Relaxed structures: P-6m2 MoP(10-10) on P42/mnm RuO2(110)

2 cells of MoP(10-10) on 1 of RuO2(110), with [0001] along [001]; the film is strained by −2.1% and −2.2% in the plane and +1.5% along its normal. The learned potential PET-MAD placed the film on the substrate, for up to three pairs of terminations. DFT then relaxed up to 6 Å on each side of the interface, with the rest of the substrate held and the rest of the film rigid, and the same atoms of each slab alone.

The interface (10 Mo, 16 O, 10 P and 8 Ru atoms), relaxed in r2SCAN+rVV10:
44
Lattice="3.1103 0 0 0 6.3195 0 0 0 40.32" pbc="T T F"
O 3.106 0.005 7.371
Ru 1.553 0.001 8.463
O 1.556 1.961 8.495
O 1.558 4.363 8.494
Ru 0.002 3.162 8.64
O 0.002 0.001 9.753
O 3.109 3.159 10.509
Ru 0.001 0.002 11.693
O 1.556 1.221 11.708
Ru 1.555 3.16 11.723
O 1.557 5.1 11.709
O 0 3.16 12.942
O 0 0 13.643
O 1.555 1.927 14.867
Ru 0 3.159 14.852
O 1.555 4.391 14.866
Ru 1.555 6.318 14.901
O 0 6.319 16.114
O 3.11 3.161 16.767
Ru 1.555 3.161 17.944
Ru 3.11 0.001 18.143
O 1.554 1.24 18.085
O 1.554 5.082 18.085
O 3.11 3.16 19.257
P 3.109 0 20.549
P 3.109 3.16 20.852
Mo 1.554 1.52 21.848
Mo 1.554 4.799 21.849
P 3.109 1.576 23.689
P 3.109 4.744 23.689
Mo 1.554 0 24.664
Mo 1.554 3.16 24.655
P 3.109 0 26.538
P 3.109 3.16 26.538
Mo 1.554 1.58 27.501
Mo 1.554 4.74 27.501
P 3.107 1.582 29.374
P 3.107 4.742 29.374
Mo 1.554 0 30.336
Mo 1.554 3.16 30.336
P 3.109 3.158 32.24
P 3.109 6.317 32.24
Mo 1.554 1.579 33.006
Mo 1.554 4.739 33.006

The slab of P42/mnm RuO2(110) alone (16 O and 8 Ru atoms), relaxed in r2SCAN+rVV10:
24
Lattice="3.1103 0 0 0 6.3195 0 0 0 25.6" pbc="T T F"
O 3.106 0.005 6.878
Ru 1.553 0.001 7.97
O 1.556 1.961 8.002
O 1.558 4.363 8.001
Ru 0.002 3.162 8.146
O 0.002 0.001 9.26
O 3.109 3.159 10.015
Ru 0.001 0.002 11.2
O 1.556 1.221 11.214
Ru 1.555 3.16 11.229
O 1.557 5.1 11.216
O 0 3.16 12.449
O 0 0 13.15
O 1.555 1.933 14.387
Ru 0 3.159 14.403
O 1.555 4.385 14.389
Ru 1.555 6.319 14.36
O 0 6.318 15.572
O 0.001 3.159 16.319
Ru 0 6.317 17.427
O 1.555 1.202 17.571
Ru 1.556 3.157 17.637
O 1.555 5.113 17.568
O 0.001 3.16 18.711

The strained slab of P-6m2 MoP(10-10) alone (10 Mo and 10 P atoms), relaxed in r2SCAN+rVV10:
20
Lattice="3.1103 0 0 0 6.3195 0 0 0 25.6" pbc="T T F"
P 0 0.003 6.619
P 0 3.163 6.619
Mo 1.555 1.583 7.725
Mo 1.555 4.743 7.725
P 0 1.583 9.553
P 0 4.743 9.553
Mo 1.555 0.003 10.52
Mo 1.555 3.163 10.52
P 0 0.003 12.398
P 0 3.163 12.398
Mo 1.555 1.583 13.361
Mo 1.555 4.743 13.361
P 3.108 1.585 15.233
P 3.108 4.744 15.233
Mo 1.555 0.003 16.195
Mo 1.555 3.163 16.195
P 0 0.001 18.1
P 0 3.161 18.1
Mo 1.555 1.582 18.866
Mo 1.555 4.742 18.866
